Relaxed surfaces of MgNiAl4In4F30 (P-1)

Miller indices refer to the conventional cell with roughly a = 8.7 Å, b = 8.5 Å, c = 7.3 Å, alpha = 113.2°, beta = 108.6°, gamma = 80.7°. A slab's termination, or an adsorbate's site, needn't be the most stable one. Unless it was free, the lattice is the bulk crystal's, which may come from another functional.

A (120) slab (12 Al, 90 F, 12 In, 3 Mg and 3 Ni atoms), relaxed in r2SCAN+rVV10:
120
Lattice="7.2386 0 0 2.238 17.9919 0 0 0 24.9968" pbc="T T F"
F 6.557 11.568 7.034
F 3.577 1.13 7.236
F 2.399 15.388 7.221
F 6.244 5.58 7.705
F 2.474 9.077 7.668
F 4.245 11.017 8.147
F 1.312 0.249 8.249
F 2.989 6.173 8.235
F 6.802 2.679 8.315
F 6.329 9.423 8.367
F 2.48 13.178 8.373
F 7.59 14.565 8.353
F 4.596 3.81 8.471
F 8.067 7.3 8.468
F 5.73 16.801 8.452
Al 5.988 11.315 8.603
Al 3.09 0.524 8.73
In 2.328 10.962 8.793
Ni 2.037 14.861 8.816
In 6.074 7.447 8.862
In 6.754 0.695 9.029
Al 6.22 4.286 9.027
Al 2.429 7.817 9.021
F 5.555 13.018 9.006
Mg 5.717 14.938 9.001
In 2.724 4.319 9.123
F 2.425 2.295 9.222
F 4.179 8.136 9.244
F 0.726 4.682 9.321
F 7.687 11.534 9.271
F 3.717 15.182 9.308
F 8.785 16.571 9.261
F 4.795 0.898 9.428
F 5.586 5.725 9.939
F 1.82 9.248 9.902
F 5.57 10.797 10.355
F 2.684 0.113 10.478
F 8.887 14.31 10.525
F 6.158 3.445 10.639
F 2.367 6.936 10.573
F 2.935 11.563 10.706
F 6.688 8.057 10.844
F 6.187 15.354 10.801
F 7.306 0.935 10.962
F 3.462 4.452 10.979
F 8.091 10.576 11.9
F 6.502 13.071 11.887
F 4.213 14.206 11.929
F 3.143 9.318 12.049
F 2.561 16.621 12.013
F 7.519 17.808 12.006
F 1.367 3.481 12.053
F 7.042 5.839 12.072
F 4.755 6.986 12.09
F 3.608 2.286 12.17
Al 2.561 10.956 12.338
In 6.162 11.089 12.314
Al 5.887 14.686 12.391
In 3.308 0.272 12.47
Mg 2.794 7.453 12.498
Ni 6.414 7.453 12.498
In 2.281 14.634 12.527
Al 6.94 0.219 12.606
In 6.665 3.816 12.683
Al 3.028 3.949 12.658
F 1.981 12.619 12.827
F 2.445 5.587 12.947
F 8.073 7.919 12.907
F 5.785 9.066 12.925
F 4.222 11.424 12.944
F 7.547 15.09 12.991
F 5.265 16.276 12.984
F 1.376 0.699 13.068
F 6.326 1.834 13.11
F 4.736 4.33 13.097
F 2.127 10.454 14.018
F 5.521 13.971 14.035
F 6.14 6.848 14.153
F 8.878 17.544 14.196
F 2.653 3.342 14.29
F 3.222 7.969 14.423
F 6.669 11.461 14.357
F 3.94 0.595 14.472
F 2.905 14.793 14.519
F 7.258 4.108 14.642
F 3.768 5.658 15.095
F 7.241 9.181 15.057
F 8.033 14.007 15.569
F 5.141 3.372 15.725
F 4.863 10.223 15.676
F 6.281 16.326 15.736
F 4.109 17.716 15.689
F 1.41 6.769 15.753
F 3.164 12.611 15.775
In 2.865 10.586 15.874
F 7.272 1.888 15.991
Al 3.16 7.088 15.976
Al 6.607 10.62 15.97
In 6.073 14.21 15.968
Mg 9.349 17.959 15.996
In 6.754 7.459 16.135
Ni 3.552 0.044 16.181
In 3.261 3.944 16.204
Al 2.499 14.381 16.267
Al 6.839 3.59 16.393
F 4.761 7.606 16.529
F 8.231 11.095 16.526
F 2.097 16.096 16.545
F 5.237 0.341 16.644
F 3.109 1.728 16.624
F 6.498 5.483 16.63
F 6.026 12.226 16.682
F 4.277 14.656 16.748
F 1.344 3.888 16.85
F 2.6 8.732 16.762
F 3.115 5.828 17.328
F 6.583 9.325 17.292
F 2.012 13.775 17.76
F 5.428 17.509 17.776
F 6.271 3.337 17.962

A (2-10) slab (12 Al, 90 F, 12 In, 3 Mg and 3 Ni atoms), relaxed in r2SCAN+rVV10:
120
Lattice="7.2386 0 0 2.2576 17.997 0 0 0 24.9905" pbc="T T F"
F 7.684 3.788 7.182
F 3.75 7.574 7.253
F 3.272 14.783 7.275
F 4.104 0.465 7.357
F 7.15 11.148 7.401
F 5.19 3.782 8.18
F 1.336 7.559 8.293
F 8.029 14.788 8.278
F 5.516 16.332 8.349
F 6.721 1.703 8.408
F 2.752 5.437 8.354
F 6.095 9.059 8.437
F 4.696 11.212 8.392
F 2.264 12.715 8.42
F 1.939 0.471 8.535
Al 6.973 3.437 8.669
Al 3.081 7.191 8.753
Al 2.566 14.5 8.785
Al 6.444 10.797 8.907
Ni 5.865 17.992 8.935
In 3.322 3.592 8.954
In 6.668 7.195 8.96
In 2.774 10.846 8.971
In 6.179 14.466 9.048
Mg 0.024 0.038 9.112
F 7.126 5.233 9.172
F 3.308 8.923 9.345
F 2.686 16.197 9.316
F 7.529 17.485 9.33
F 1.422 3.091 9.415
F 4.737 6.666 9.392
F 6.697 12.552 9.419
F 3.942 1.649 9.517
F 8.14 10.302 9.522
F 4.242 14.015 9.46
F 6.348 3.242 10.413
F 2.477 6.876 10.489
F 1.946 14.108 10.515
F 5.876 10.52 10.586
F 5.308 17.528 10.622
F 7.094 7.905 10.827
F 0.317 0.633 10.88
F 3.725 4.21 10.86
F 3.18 11.57 10.928
F 6.54 15.078 10.959
F 6.17 5.819 11.873
F 4.735 7.927 11.902
F 2.212 9.42 11.865
F 5.262 0.727 12.014
F 2.77 2.128 11.987
F 1.426 4.33 11.955
F 8.136 11.568 12.02
F 5.642 12.895 12.035
F 4.2 15.043 12.021
F 8.863 16.572 12.019
In 6.686 3.873 12.364
Al 6.421 7.546 12.441
Al 6.954 0.282 12.481
Al 3.079 3.829 12.51
In 2.821 7.439 12.484
Ni 2.526 11.054 12.495
Mg 6.145 11.054 12.495
Al 5.869 14.562 12.55
In 2.231 14.669 12.506
In 3.347 0.238 12.626
F 7.263 1.983 13.003
F 4.771 3.384 12.976
F 3.428 5.536 12.971
F 8.09 7.065 12.969
F 6.649 9.213 12.956
F 4.155 10.54 12.971
F 3.626 17.778 13.036
F 2.84 12.689 13.126
F 7.555 14.181 13.089
F 6.12 16.289 13.117
F 5.751 7.03 14.032
F 2.477 3.478 14.111
F 1.872 10.538 14.063
F 8.566 17.898 14.13
F 5.196 14.203 14.163
F 6.982 4.58 14.369
F 6.415 11.588 14.405
F 3.107 8 14.476
F 2.575 15.232 14.502
F 3.685 0.869 14.578
F 6.091 2.463 15.473
F 8.049 8.093 15.531
F 4.15 11.806 15.468
F 1.372 1.02 15.576
F 5.594 9.556 15.572
F 1.744 13.185 15.645
F 7.554 15.442 15.598
F 4.762 4.624 15.661
F 2.366 5.911 15.674
F 5.165 16.875 15.818
Mg 2.771 4.073 15.878
In 6.112 7.642 15.943
In 6.711 0.519 16.036
In 2.278 11.262 16.019
In 5.623 14.913 16.03
Ni 6.426 4.116 16.056
Al 5.847 11.311 16.084
Al 2.487 7.608 16.206
Al 1.971 14.917 16.238
Al 3.06 0.674 16.321
F 0.855 3.64 16.455
F 3.312 2.409 16.582
F 6.775 5.776 16.642
F 2.788 9.393 16.57
F 7.594 10.896 16.599
F 6.195 13.049 16.554
F 2.3 16.671 16.636
F 4.262 7.32 16.712
F 3.716 14.549 16.697
F 4.843 0.329 16.81
F 5.929 3.646 17.633
F 5.141 10.96 17.589
F 1.78 7.325 17.716
F 8.54 14.535 17.737
F 2.349 0.323 17.809

A (11-2) slab (12 Al, 90 F, 12 In, 3 Mg and 3 Ni atoms), relaxed in r2SCAN+rVV10:
120
Lattice="11.1479 0 0 -0.7135 11.6516 0 0 0 24.9249" pbc="T T F"
F 0.799 0.012 7.159
F 5.159 2.199 7.154
F 9.142 5.735 7.609
F 2.452 8.144 7.58
F 7.845 8.611 7.607
F 1.803 5.166 8.046
F 8.708 2.796 8.139
F 2.734 2.222 8.192
F 4.909 9.202 8.186
F 8.997 11.633 8.2
F 0.229 7.082 8.345
F 4.314 0.105 8.351
F 10.517 9.6 8.357
F 6.978 4.577 8.519
Al 4.51 1.971 8.692
F 6.256 7.135 8.713
Al 1.944 6.868 8.842
In 9.41 7.672 8.779
In 3.009 9.836 8.808
Ni -0.46 11.326 8.769
In 1.242 3.379 8.923
Al 8.688 4.54 8.883
Al 6.54 8.872 8.933
F 6.65 10.725 8.885
In 8.061 1.015 8.961
F 10.525 4.195 9.107
Mg 5.349 5.463 9.06
F 3.665 6.465 9.083
F 0.306 1.459 9.169
F 4.477 3.737 9.167
F 1.221 11.041 9.251
F 6.222 1.715 9.382
F 1.946 8.365 9.85
F 8.676 6.036 9.883
F 8.044 8.813 9.918
F 4.006 1.577 10.422
F 1.542 5.999 10.423
F 10.145 10.986 10.449
F 8.429 3.698 10.499
F 5.712 8.761 10.57
F 10.354 7.879 10.696
F 1.782 3.259 10.839
F 3.549 10.301 10.765
F 8.729 1.018 10.854
F 6.09 5.756 10.888
F 6.446 0.654 11.923
F 5.684 3.488 11.876
F 3.889 5.266 11.901
F 10.714 2.892 11.982
F 3.139 8.051 12.021
F 1.279 9.994 11.973
F 7.396 10.467 11.989
F 1.307 1.044 12.133
F 9.977 5.777 12.068
F 8.092 7.529 12.09
In 4.682 1.618 12.403
In 2.091 6.338 12.441
Al 9.874 7.592 12.378
Al 2.968 9.82 12.4
Al 8.189 0.518 12.525
Al 1.283 2.745 12.547
In 9.066 4 12.484
Ni 5.578 5.169 12.462
In 6.475 8.719 12.522
Mg -0.352 10.995 12.462
F 3.065 2.809 12.835
F 9.85 9.293 12.792
F 8.018 2.287 12.903
F 1.18 4.561 12.857
F 0.443 7.445 12.943
F 3.048 11.522 12.936
F 9.878 0.343 12.952
F 7.268 5.072 13.024
F 5.473 6.849 13.049
F 4.711 9.684 13.002
F 5.067 4.581 14.037
F 9.375 7.078 14.086
F 2.428 9.32 14.071
F 7.608 0.037 14.16
F 0.803 2.459 14.229
F 5.445 1.576 14.355
F 2.728 6.64 14.426
F 9.614 4.339 14.501
F 7.151 8.761 14.503
F 0.299 11.003 14.476
F 3.113 1.524 15.007
F 2.481 4.301 15.042
F 9.211 1.972 15.075
F 4.935 8.622 15.543
F 9.223 10.948 15.674
F 7.492 3.873 15.842
F 0.632 6.142 15.818
F 6.68 6.601 15.758
F -0.296 8.878 15.756
Mg 5.808 4.875 15.865
Al 4.617 1.466 15.992
Al 2.469 5.798 16.042
In 9.915 6.959 16.002
In 3.096 9.322 15.964
F 3.793 11.264 16.04
In 8.148 0.502 16.117
In 1.747 2.666 16.146
Al 9.213 3.469 16.083
F 4.901 3.202 16.212
Al 6.647 8.367 16.233
Ni -0.244 10.663 16.155
F 4.179 5.761 16.406
F 0.64 0.737 16.568
F 10.928 3.256 16.58
F 6.843 10.232 16.574
F 6.248 1.135 16.739
F 8.423 8.115 16.733
F 1.446 10.356 16.725
F 2.449 7.542 16.786
F 9.354 5.171 16.879
F 3.312 1.726 17.318
F 8.705 2.194 17.345
F 2.015 4.603 17.316
F 5.998 8.139 17.771
F 10.358 10.325 17.766

A (100) slab (8 Al, 60 F, 8 In, 2 Mg and 2 Ni atoms), relaxed in r2SCAN+rVV10:
80
Lattice="7.2386 0 0 -3.3509 7.8158 0 0 0 30.1511" pbc="T T F"
F 0.165 7.27 7.031
F 5.768 1.333 7.187
F 1.572 1.542 7.274
F 0.139 3.517 7.432
In 3.661 1.248 7.708
Al -0.008 1.799 8.03
F 3.823 3.22 8.028
F 2.755 5.603 7.999
F -1.982 5.201 8.854
F 0.245 0.412 9.043
In -0.062 4.613 9.238
Al 3.505 4.702 9.23
F -0.798 2.61 9.377
F 1.855 3.915 9.589
F 0.615 6.591 9.649
F 3.026 1.09 9.727
F 4.159 3.559 10.526
F 3.397 5.957 10.485
F 5.256 0.608 10.72
Ni 0.277 7.767 10.961
Mg 3.9 7.783 10.967
F -1.355 7.102 11.131
F -0.294 4.317 11.292
F 0.611 1.799 11.397
F 3.313 1.156 12.228
F 0.906 6.643 12.177
F 1.97 3.793 12.342
Al 0.298 3.124 12.518
In 3.93 3.22 12.553
F 5.851 2.526 12.772
F 3.618 7.437 12.863
F 4.57 5.098 13.074
F -0.014 4.42 13.785
F 0.902 2.092 13.87
F -1.376 7.053 14.023
Al 4.169 6.44 14.209
In 0.539 6.342 14.282
F 2.508 5.744 14.426
F 3.59 2.782 14.556
F 4.511 0.45 14.714
F 3.821 7.721 15.437
F 4.742 5.389 15.595
F 5.824 2.427 15.725
Al 4.163 1.731 15.942
In 0.554 1.829 15.869
F 2.469 1.118 16.128
F 0.191 6.079 16.281
F 1.107 3.751 16.366
F 3.762 3.073 17.077
F 4.714 0.734 17.288
F 2.481 5.645 17.379
Al 0.795 5.047 17.633
In 4.402 4.951 17.598
F -0.876 4.379 17.809
F -2.219 7.015 17.923
F 0.187 1.528 17.975
F 0.482 6.372 18.754
F 1.387 3.855 18.859
F 2.449 1.069 19.02
Ni 0.816 0.404 19.19
Mg 4.431 0.389 19.184
F 3.076 7.564 19.431
F 4.173 4.612 19.625
F 4.935 2.214 19.666
F -1.932 7.081 20.424
F 0.478 1.58 20.502
F -0.762 4.256 20.562
F 1.891 5.561 20.774
Al 4.827 3.47 20.921
In 1.155 3.558 20.913
F 0.848 7.759 21.109
F 3.075 2.97 21.297
F 4.509 4.951 22.123
Al 1.102 6.372 22.121
F 5.577 2.569 22.152
In -2.568 6.923 22.443
F 0.954 4.654 22.719
F -0.479 6.629 22.877
F 2.564 6.838 22.964
F 0.929 0.901 23.12

A (11-2) slab (20 Al, 150 F, 20 In, 5 Mg and 5 Ni atoms), relaxed in r2SCAN+rVV10 with the first 70 atoms held:
200
Lattice="11.1479 0 0 -0.7135 11.6516 0 0 0 32.1246" pbc="T T F"
F 9.877 0.33 12.9
F 1.231 4.518 12.895
F 9.897 9.308 12.891
F 8.106 2.235 12.961
F 2.985 2.705 12.966
F 7.276 5.152 12.997
F 5.433 6.868 12.969
F 0.472 7.413 13.004
F 4.73 9.682 12.965
F 3.042 11.55 13.02
F 0.71 2.362 14.123
F 5.079 4.642 14.08
F 9.396 7.098 14.147
F 6.927 11.628 14.1
F 2.517 9.337 14.155
F 5.411 1.821 14.402
F 9.627 4.207 14.425
F 2.889 6.498 14.37
F 7.159 8.737 14.378
F 0.328 11.193 14.445
F 2.365 4.285 15.505
F 4.935 8.422 15.52
F 9.279 10.683 15.528
F 3.136 1.478 15.559
F 9.162 1.948 15.563
F 7.391 3.853 15.625
F 0.677 6.153 15.56
F 6.658 6.527 15.634
F -0.026 8.966 15.555
F 4.176 11.317 15.629
In 1.428 2.537 16.04
Al 2.438 5.999 16.049
Al 6.65 8.237 16.043
In 8.242 0.167 16.065
Al 4.868 1.443 16.082
Al 9.08 3.682 16.075
Mg 5.759 4.84 16.062
In 10.091 7.144 16.085
In 3.277 9.513 16.06
Ni -0.172 10.666 16.062
F 4.86 3.153 16.491
F 4.127 5.827 16.5
F 6.629 10.015 16.495
F 0.397 0.714 16.569
F 6.583 1.258 16.604
F 10.841 3.527 16.565
F 9.154 5.396 16.62
F 2.356 7.732 16.561
F 8.383 8.202 16.566
F 1.526 10.649 16.597
F 4.36 0.944 17.747
F 1.891 5.474 17.7
F 6.108 7.859 17.723
F 10.477 10.139 17.679
F 8.629 3.182 17.755
F 9.001 0.344 17.969
F 2.122 2.582 17.977
F 6.439 5.038 18.045
F -0.339 7.319 18.001
F 3.877 9.704 18.024
F -0.101 2.268 19.12
F 4.242 4.529 19.128
F 7.762 9.782 19.105
F 6.788 -0.001 19.16
F 1.621 0.373 19.233
F 6.085 2.812 19.155
F 10.287 5.162 19.229
F 8.533 6.975 19.159
F 3.412 7.445 19.163
F 1.641 9.351 19.225
F 0.806 0.011 7.167
F 5.18 2.156 7.194
F 9.135 5.753 7.626
F 2.437 8.137 7.62
F 7.85 8.61 7.61
F 8.686 2.801 8.108
F 1.79 5.165 8.064
F 4.887 9.217 8.133
F 2.733 2.215 8.214
F 8.991 11.647 8.182
F 10.491 9.596 8.35
F 4.302 0.1 8.412
F 0.212 7.077 8.391
F 6.965 4.587 8.499
Al 4.507 1.96 8.73
F 6.223 7.132 8.669
In 9.403 7.674 8.834
F 6.644 10.722 8.843
Ni -0.474 11.319 8.767
In 8.035 1.019 8.919
In 1.233 3.372 8.929
Al 8.672 4.539 8.873
Al 1.929 6.864 8.875
Al 6.512 8.867 8.878
In 3.01 9.823 8.862
F 10.509 4.174 9.099
Mg 5.334 5.459 9.061
F 3.649 6.458 9.118
F 0.304 1.45 9.18
F 4.477 3.73 9.173
F 1.197 11.017 9.269
F 6.214 1.708 9.427
F 8.676 6.015 9.907
F 1.93 8.358 9.888
F 7.98 8.782 9.926
F 1.523 5.985 10.447
F 10.107 10.96 10.436
F 4.001 1.598 10.471
F 8.386 3.677 10.475
F 5.639 8.772 10.495
F 8.707 1.036 10.815
F 1.861 3.281 10.83
F 10.337 7.909 10.76
F 3.504 10.331 10.817
F 6.07 5.717 10.879
F 10.716 2.956 11.87
F 5.715 3.473 11.949
F 3.88 5.198 11.919
F 7.386 10.469 11.899
F 6.438 0.676 11.953
F 1.264 1.044 12.019
F 3.116 8.063 12.05
F 1.281 9.998 12.047
F 9.988 5.78 12.102
F 8.124 7.542 12.103
In 4.679 1.635 12.45
In 9.025 4.011 12.445
In 6.467 8.705 12.413
Mg -0.362 10.988 12.407
Al 8.191 0.503 12.476
Al 1.255 2.738 12.466
Ni 5.575 5.172 12.483
In 2.105 6.322 12.454
Al 9.893 7.594 12.468
Al 2.97 9.827 12.479
Ni 5.944 4.509 19.642
Al 3.328 9.177 19.649
Al 7.834 11.505 19.646
In 5.051 0.975 19.712
Al 1.626 2.087 19.656
In 9.413 3.359 19.67
In 2.493 5.669 19.679
Al 10.263 6.943 19.658
In 6.839 8.045 19.675
Mg 0.019 10.344 19.718
F 3.394 2.138 20.022
F 1.53 3.9 20.023
F 8.402 1.618 20.075
F 10.254 8.636 20.105
F 9.524 11.334 20.077
F 7.638 4.483 20.205
F 5.804 6.208 20.175
F 5.08 9.005 20.172
F 3.418 10.863 20.226
F 0.802 6.724 20.255
F 5.448 3.964 21.245
F 9.657 6.399 21.294
F 2.812 8.645 21.31
F 7.3 11.001 21.307
F 1.181 1.772 21.365
F 5.879 0.908 21.629
F 3.132 6.003 21.65
F 9.995 3.695 21.678
F 7.517 8.082 21.654
F 0.698 10.372 21.689
F 3.538 0.899 22.198
F 9.588 1.323 22.237
F 2.842 3.665 22.218
F 5.304 7.972 22.697
F 0.066 8.23 22.944
F 9.608 10.315 22.855
F 7.87 3.222 23.006
F 1.009 5.506 23.026
F 7.042 5.951 22.951
Mg 6.185 4.221 23.064
Al 5.006 0.814 23.247
Al 9.589 2.817 23.249
In 10.285 6.308 23.196
In 3.484 8.661 23.206
In 2.116 2.007 23.29
Al 2.846 5.141 23.252
F 4.161 10.61 23.282
In 7.795 11.509 23.263
Al 7.011 7.72 23.395
Ni 0.131 10.013 23.357
F 5.295 2.549 23.456
F 4.553 5.094 23.625
F 0.158 2.604 23.734
F 7.217 9.581 23.713
F 1.027 0.084 23.775
F 8.785 7.466 23.911
F 1.814 9.686 23.943
F 6.632 0.463 23.992
F 2.832 6.88 24.016
F 9.728 4.515 24.061
F 3.668 1.07 24.515
F 9.082 1.544 24.505
F 2.384 3.928 24.498
F 6.339 7.524 24.931
F -0.435 9.669 24.957

A (120) slab (20 Al, 150 F, 20 In, 5 Mg and 5 Ni atoms), relaxed in r2SCAN+rVV10 with the first 72 atoms held:
200
Lattice="7.2386 0 0 2.238 17.9919 0 0 0 32.1774" pbc="T T F"
Al 6.955 0.232 12.596
F 2.53 5.564 12.935
F 1.922 12.635 12.931
F 7.548 15.123 12.92
F 1.395 0.754 13.01
F 6.333 1.872 13.01
F 4.772 4.344 13.021
F 8.045 7.881 13.043
F 4.173 11.436 13.031
F 5.262 16.282 12.963
F 5.796 9.022 13.066
F 6.071 6.738 14.092
F 5.585 14.055 14.104
F 2.731 3.281 14.168
F 2.121 10.443 14.155
F 8.942 17.644 14.237
F 7.302 4.171 14.419
F 3.329 7.801 14.351
F 2.911 15.001 14.432
F 3.962 0.715 14.495
F 6.686 11.39 14.483
F 6.475 16.422 15.521
F 4.226 17.563 15.544
F 5.261 3.109 15.566
F 3.7 5.58 15.577
F 1.399 6.699 15.577
F 7.009 9.163 15.624
F 8.098 14.009 15.556
F 0.264 1.889 15.652
F 4.723 10.322 15.668
F 3.111 12.809 15.656
Al 3.078 7.22 15.991
Mg 0 0 16.089
Ni 3.619 0 16.089
Al 6.955 3.506 16.065
In 3.345 3.625 16.111
In 6.712 7.176 16.108
In 2.765 10.816 16.07
In 6.132 14.367 16.067
Al 2.522 14.486 16.112
Al 6.399 10.772 16.186
F 6.366 5.183 16.521
F 4.754 7.67 16.51
F 9.213 16.103 16.525
F 5.251 0.428 16.633
F 1.378 3.983 16.622
F 2.468 8.829 16.553
F 8.077 11.293 16.6
F 5.777 12.412 16.601
F 4.215 14.883 16.611
F 3.001 1.569 16.657
F 6.565 2.991 17.746
F 2.79 6.602 17.695
F 5.515 17.277 17.682
F 6.148 10.191 17.827
F 2.174 13.821 17.758
F 0.535 0.348 17.941
F 7.355 7.549 18.022
F 6.746 14.711 18.009
F 3.892 3.937 18.073
F 3.406 11.254 18.086
F 5.304 6.556 19.146
F 3.681 8.97 19.111
F 1.432 10.111 19.134
F 4.214 1.71 19.215
F 7.555 5.357 19.247
F 6.946 12.428 19.242
F 4.705 13.648 19.156
F 3.143 16.12 19.167
F 8.082 17.238 19.167
F 1.928 2.869 19.258
Al 2.521 17.76 19.582
F 3.6 1.112 7.197
F 6.514 11.607 7.152
F 2.384 15.376 7.197
F 6.246 5.637 7.645
F 2.452 9.117 7.73
F 1.312 0.263 8.205
F 6.787 2.676 8.189
F 2.988 6.209 8.234
F 4.593 3.843 8.344
F 4.232 11.011 8.281
F 7.567 14.567 8.334
F 2.461 13.177 8.382
F 5.721 16.794 8.432
F 8.061 7.312 8.502
F 6.341 9.457 8.456
Al 3.092 0.52 8.689
Al 5.971 11.335 8.731
Ni 2.015 14.867 8.796
Al 6.225 4.3 8.891
In 6.077 7.483 8.912
In 2.309 10.989 8.905
In 6.749 0.709 8.976
In 2.734 4.325 9.049
Mg 5.699 14.937 9.01
Al 2.421 7.842 9.053
F 5.522 13.031 9.116
F 2.441 2.303 9.166
F 0.731 4.661 9.218
F 8.767 16.584 9.219
F 4.173 8.146 9.281
F 3.692 15.195 9.296
F 4.792 0.899 9.403
F 7.67 11.566 9.378
F 5.618 5.705 9.89
F 1.81 9.249 9.969
F 2.673 0.12 10.435
F 6.154 3.406 10.486
F 5.566 10.804 10.481
F 8.86 14.322 10.502
F 2.352 6.932 10.59
F 2.871 11.581 10.828
F 6.147 15.33 10.811
F 7.293 0.917 10.916
F 3.515 4.461 10.89
F 6.723 8.125 10.892
F 1.414 3.505 11.923
F 7.07 5.868 11.986
F 4.77 7.025 11.992
F 8.05 10.555 12.022
F 6.489 13.044 11.963
F 4.209 14.17 11.971
F 2.564 16.636 12.015
F 7.519 17.804 12.039
F 3.651 2.27 12.075
F 3.107 9.329 12.125
In 3.304 0.26 12.42
Al 5.882 14.668 12.42
In 6.681 3.826 12.48
Mg 2.79 7.45 12.501
Ni 6.41 7.451 12.507
Al 2.51 10.953 12.478
In 6.124 11.079 12.472
In 2.268 14.622 12.489
Al 3.074 3.943 12.554
Al 6.402 14.049 19.623
In 7.209 3.37 19.688
In 3.353 6.913 19.705
Al 6.967 7.039 19.7
Ni 3.066 10.541 19.671
Mg 6.686 10.542 19.677
In 2.796 14.166 19.697
Al 3.595 3.324 19.757
In 6.173 17.732 19.757
F 1.957 0.188 20.138
F 6.37 8.663 20.052
F 5.826 15.722 20.102
F 6.913 1.356 20.163
F 5.268 3.821 20.207
F 2.988 4.948 20.215
F 1.427 7.437 20.156
F 4.707 10.967 20.185
F 2.406 12.124 20.192
F 8.063 14.487 20.255
F 6.605 6.411 21.349
F 2.754 9.867 21.285
F 5.961 13.531 21.287
F 2.184 17.075 21.262
F 3.33 2.662 21.367
F 7.125 11.06 21.587
F 0.617 3.67 21.675
F 3.911 7.188 21.697
F 3.323 14.586 21.692
F 6.804 17.872 21.742
F 7.667 8.743 22.209
F 3.859 12.287 22.288
F 1.806 6.426 22.799
F 4.685 17.093 22.774
F 5.784 2.797 22.881
F 5.303 9.846 22.896
F 0.709 1.408 22.959
F 8.746 13.331 22.96
F 7.036 15.689 23.011
F 3.955 4.961 23.061
Al 7.056 10.149 23.124
In 6.743 13.667 23.129
Mg 3.778 3.055 23.167
In 2.728 17.283 23.201
In 7.167 7.003 23.273
In 3.4 10.509 23.265
Al 3.252 13.692 23.287
Ni 7.461 3.125 23.381
Al 3.506 6.657 23.446
Al 6.385 17.472 23.489
F 3.756 1.198 23.745
F 3.136 8.535 23.722
F 1.416 10.68 23.676
F 1.909 3.425 23.843
F 7.015 4.815 23.795
F 4.884 14.149 23.834
F 5.245 6.981 23.896
F 6.489 11.783 23.944
F 2.689 15.316 23.988
F 8.165 17.729 23.972
F 7.024 8.875 24.447
F 3.231 12.355 24.533
F 7.092 2.616 24.98
F 2.962 6.385 25.025
F 5.877 16.88 24.981
